Relaxed structures from a DFT study of RuF2 adsorbed on Ru/Si-terminated CsCl-type RuSi(110)

They can include metastable forms and reference structures, such as a clean host or a free molecule. Learned potentials proposed many of the starting structures, and made any amorphous part.

A slab (F2Ru33Si32), relaxed in rev-vdW-DF2 with the first 32 atoms held:
67
Lattice="10.1525 0 0 -3.3842 9.5719 0 0 0 22.5" pbc="T T F"
Ru 0.846 1.196 6
Si 3.384 1.196 6
Ru 5.922 1.196 6
Si 8.46 1.196 6
Si 0 3.59 6
Ru 2.538 3.59 6
Si 5.076 3.59 6
Ru 7.614 3.59 6
Ru -0.846 5.982 6
Si 1.692 5.982 6
Ru 4.23 5.982 6
Si 6.768 5.982 6
Si -1.692 8.375 6
Ru 0.846 8.375 6
Si 3.384 8.375 6
Ru 5.922 8.375 6
Si 0 0 8.072
Ru 2.538 0 8.072
Si 5.076 0 8.072
Ru 7.614 0 8.072
Ru -0.846 2.393 8.072
Si 1.692 2.393 8.072
Ru 4.23 2.393 8.072
Si 6.768 2.393 8.072
Si -1.692 4.786 8.072
Ru 0.846 4.786 8.072
Si 3.384 4.786 8.072
Ru 5.922 4.786 8.072
Ru -2.538 7.179 8.072
Si 0 7.179 8.072
Ru 2.538 7.179 8.072
Si 5.076 7.179 8.072
Ru 0.846 1.196 10.082
Ru 5.922 1.196 10.073
Ru 2.527 3.597 10.081
Ru 7.622 3.6 10.091
Ru -0.846 5.982 10.138
Ru 4.23 5.982 10.082
Ru 0.838 8.364 10.091
Ru 5.933 8.367 10.081
Si 3.394 1.196 10.167
Si 8.45 1.197 10.166
Si 0.003 3.591 10.214
Si 5.08 3.58 10.166
Si 1.692 5.978 10.213
Si 6.769 5.986 10.214
Si -1.696 8.374 10.213
Si 3.38 8.384 10.166
Ru 2.56 0.04 12.117
Ru 7.606 0.006 12.109
Ru 4.239 2.387 12.109
Ru 9.285 2.352 12.117
Ru 5.89 4.752 12.117
Ru 2.569 7.213 12.117
Si 10.147 0.008 12.227
Si 1.698 2.384 12.227
Ru 0.93 4.726 12.186
Si 3.394 4.783 12.227
Si 5.066 7.181 12.227
Ru 7.53 7.238 12.186
Si 5.101 0.035 12.319
Si 6.743 2.358 12.319
Si 8.36 4.644 12.31
Si 0.099 7.319 12.31
Ru -0.847 5.981 13.922
F 0.737 4.862 14.37
F -2.429 7.102 14.37

A slab (F2Ru33Si32), relaxed in rev-vdW-DF2 with the first 32 atoms held:
67
Lattice="10.1525 0 0 -3.3842 9.5719 0 0 0 22.5" pbc="T T F"
Ru 0.846 1.196 6
Si 3.384 1.196 6
Ru 5.922 1.196 6
Si 8.46 1.196 6
Si 0 3.59 6
Ru 2.538 3.59 6
Si 5.076 3.59 6
Ru 7.614 3.59 6
Ru -0.846 5.982 6
Si 1.692 5.982 6
Ru 4.23 5.982 6
Si 6.768 5.982 6
Si -1.692 8.375 6
Ru 0.846 8.375 6
Si 3.384 8.375 6
Ru 5.922 8.375 6
Si 0 0 8.072
Ru 2.538 0 8.072
Si 5.076 0 8.072
Ru 7.614 0 8.072
Ru -0.846 2.393 8.072
Si 1.692 2.393 8.072
Ru 4.23 2.393 8.072
Si 6.768 2.393 8.072
Si -1.692 4.786 8.072
Ru 0.846 4.786 8.072
Si 3.384 4.786 8.072
Ru 5.922 4.786 8.072
Ru -2.538 7.179 8.072
Si 0 7.179 8.072
Ru 2.538 7.179 8.072
Si 5.076 7.179 8.072
Ru 0.854 1.208 10.095
Ru 5.896 1.222 10.103
Ru 2.559 3.594 10.113
Ru 7.614 3.591 10.08
Ru -0.843 5.975 10.085
Ru 4.238 5.986 10.099
Ru 0.862 8.381 10.068
Ru 5.923 8.386 10.07
Si 3.381 1.197 10.22
Si 8.457 1.199 10.173
Si 0.004 3.601 10.238
Si 5.076 3.591 10.22
Si 1.705 5.998 10.154
Si 6.769 5.985 10.165
Si -1.701 8.359 10.159
Si 3.392 8.384 10.17
Ru 7.62 0 12.109
Ru 9.251 2.372 12.134
Ru 5.977 4.815 12.124
Ru 2.538 7.205 12.109
Ru 7.591 7.174 12.111
Ru -0.844 9.453 12.109
Si 5.076 0.022 12.22
Ru 4.253 2.382 12.213
Si 6.735 2.375 12.244
Ru 0.896 4.85 12.18
Si 1.521 2.046 12.293
Si -1.61 4.81 12.265
Si 3.539 4.956 12.316
Si -0.041 7.091 12.306
Si 5.08 7.207 12.307
Si 6.724 9.499 12.359
Ru 2.267 3.57 13.77
F 4.149 2.686 14.311
F 1.754 3.559 15.574
